Relaxed structures from a DFT study of gaseous AlMe2(iPr); name: isopropyldimethylaluminium

They can include metastable forms and fragments. An ion may have rearranged or come apart. Learned potentials proposed many of the starting structures.

The neutral form of AlMe2(iPr) (1 Al, 5 C and 13 H atoms, singlet), relaxed in ωB97X-D3(BJ):
19
pbc="F F F"
Al -0.121 -0.457 0.793
C -1.301 -2.016 0.869
H -1.415 -2.421 1.888
H -0.885 -2.833 0.249
H -2.307 -1.807 0.468
C 1.252 -0.145 2.151
H 2.237 0.051 1.692
H 1.368 -0.98 2.86
H 1.009 0.756 2.743
C 0.892 1.751 -0.841
C -0.319 0.819 -0.69
C -0.655 0.106 -2.011
H 0.741 2.5 -1.64
H 1.805 1.186 -1.101
H 1.111 2.299 0.09
H -1.196 1.446 -0.424
H 0.175 -0.544 -2.342
H -0.841 0.823 -2.832
H -1.549 -0.532 -1.922

The cation of AlMe2(iPr) (1 Al, 5 C and 13 H atoms, charge +1, doublet), relaxed in ωB97X-D3(BJ):
19
pbc="F F F"
Al -0.09 0.089 1.063
C -0.805 1.678 1.861
H -1.305 1.436 2.814
H 0.008 2.39 2.087
H -1.528 2.195 1.212
C 0.544 -1.689 1.404
H 0.127 -2.426 0.699
H 0.27 -1.997 2.426
H 1.643 -1.733 1.322
C 1.408 -0.152 -1.636
C 0.172 0.488 -1.101
C -1.178 -0.132 -1.346
H 2.326 0.262 -1.192
H 1.398 -1.247 -1.528
H 1.463 0.068 -2.722
H 0.188 1.585 -0.995
H -1.154 -1.232 -1.332
H -1.51 0.175 -2.359
H -1.977 0.24 -0.676

The anion of AlMe2(iPr) (1 Al, 5 C and 13 H atoms, charge -1, doublet), relaxed in ωB97X-D3(BJ):
19
pbc="F F F"
Al 0.417 -0.849 0.536
C -1.179 -2.037 0.86
H -0.963 -2.826 1.603
H -1.538 -2.539 -0.056
H -2.02 -1.432 1.257
C 1.066 -0.05 2.268
H 1.976 0.565 2.147
H 1.293 -0.826 3.023
H 0.279 0.605 2.697
C 1.008 1.659 -0.984
C -0.106 0.639 -0.734
C -0.7 0.145 -2.056
H 0.678 2.518 -1.608
H 1.861 1.189 -1.508
H 1.404 2.069 -0.039
H -0.917 1.156 -0.173
H 0.054 -0.413 -2.642
H -1.068 0.972 -2.703
H -1.547 -0.544 -1.89
